Relaxed crystal structures

VAl (Cmmm), relaxed in PBEsol:
{"group": "Cmmm", "cell": {"a": 3.501, "b": 3.924, "c": 4.03}, "sites": [["V", "2a", 0, 0, 0], ["Al", "2c", 0.5, 0, 0.5]]}

V8Al3 (C2/m), relaxed in r2SCAN:
{"group": "C2/m", "cell": {"a": 27.332, "b": 4.317, "c": 2.573, "beta": 93.36}, "sites": [["V", "4i", 0.0915, 0, 0.5479], ["V", "4i", 0.1842, 0, 0.4681], ["V", "4i", 0.2701, 0, 0.1857], ["V", "4i", 0.4548, 0, 0.4307], ["Al", "2a", 0, 0, 0], ["Al", "4i", 0.3644, 0, 0.9329]]}
